Relaxed surfaces of LiRhGa2 (Fm-3m)

Miller indices refer to the conventional cell with roughly a = 6.0 Å. A slab's termination, or an adsorbate's site, needn't be the most stable one. Unless it was free, the lattice is the bulk crystal's, which may come from another functional.

A (110) slab (8 Ga, 4 Li and 4 Rh atoms), relaxed in r2SCAN:
16
Lattice="4.2475 0 0 0 6.0068 0 0 0 20.7112" pbc="T T F"
Li 0 0 6.171
Ga 2.124 1.454 7.162
Ga 2.124 4.553 7.162
Rh 0 3.003 7.266
Ga 0 1.372 9.1
Ga 0 4.635 9.1
Li 2.124 3.003 9.32
Rh 2.124 0 9.573
Rh 0 3.003 11.138
Li 0 0 11.391
Ga 2.124 1.631 11.611
Ga 2.124 4.376 11.611
Rh 2.124 0 13.446
Ga 0 1.549 13.549
Ga 0 4.458 13.549
Li 2.124 3.003 14.54

A (110) slab with C added as an adsorbate (1 C, 16 Ga, 8 Li and 8 Rh atoms), relaxed in r2SCAN with the first 16 atoms held:
33
Lattice="4.2475 6.0068 0 -4.2475 6.0068 0 0 0 20.7112" pbc="T T F"
Li 0 0 4.921
Li 0 6.007 4.921
Ga -2.124 4.553 5.912
Ga 2.124 4.553 5.912
Ga -2.124 7.461 5.912
Ga 2.124 7.461 5.912
Rh 0 3.003 6.016
Rh 0 9.01 6.016
Ga 0 1.372 7.85
Ga 0 4.635 7.85
Ga 0 7.379 7.85
Ga 0 10.641 7.85
Li -2.124 3.003 8.07
Li 2.124 3.003 8.07
Rh -2.124 6.007 8.323
Rh 2.124 6.007 8.323
Rh 0 3.037 9.848
Rh 0 8.976 9.848
Li 0 0 10.248
Li 0 6.007 10.185
Ga -2.095 4.398 10.378
Ga 2.095 4.398 10.378
Ga -2.095 7.616 10.378
Ga 2.095 7.616 10.378
Ga 0 2.001 12.194
Ga 0 10.013 12.194
Rh -2.336 6.007 12.285
Rh 2.336 6.007 12.285
Ga 0 4.632 12.515
Ga 0 7.382 12.515
C 0 0 12.72
Li -2.124 3.003 13.469
Li 2.124 3.003 13.469

A (110) slab (16 Ga, 8 Li and 8 Rh atoms), relaxed in r2SCAN with the first 16 atoms held:
32
Lattice="4.2475 6.0068 0 -4.2475 6.0068 0 0 0 20.7112" pbc="T T F"
Li 0 0 4.921
Li 0 6.007 4.921
Ga -2.124 4.553 5.912
Ga 2.124 4.553 5.912
Ga -2.124 7.461 5.912
Ga 2.124 7.461 5.912
Rh 0 3.003 6.016
Rh 0 9.01 6.016
Ga 0 1.372 7.85
Ga 0 4.635 7.85
Ga 0 7.379 7.85
Ga 0 10.641 7.85
Li -2.124 3.003 8.07
Li 2.124 3.003 8.07
Rh -2.124 6.007 8.323
Rh 2.124 6.007 8.323
Rh 0 2.991 9.885
Rh 0 9.023 9.885
Li 0 0 10.147
Li 0 6.007 10.149
Ga -2.116 4.376 10.364
Ga 2.116 4.376 10.364
Ga -2.116 7.638 10.364
Ga 2.116 7.638 10.364
Rh -2.13 6.007 12.196
Rh 2.13 6.007 12.196
Ga 0 1.555 12.3
Ga 0 4.462 12.315
Ga 0 7.551 12.315
Ga 0 10.458 12.3
Li -2.124 3.003 13.294
Li 2.124 3.003 13.294
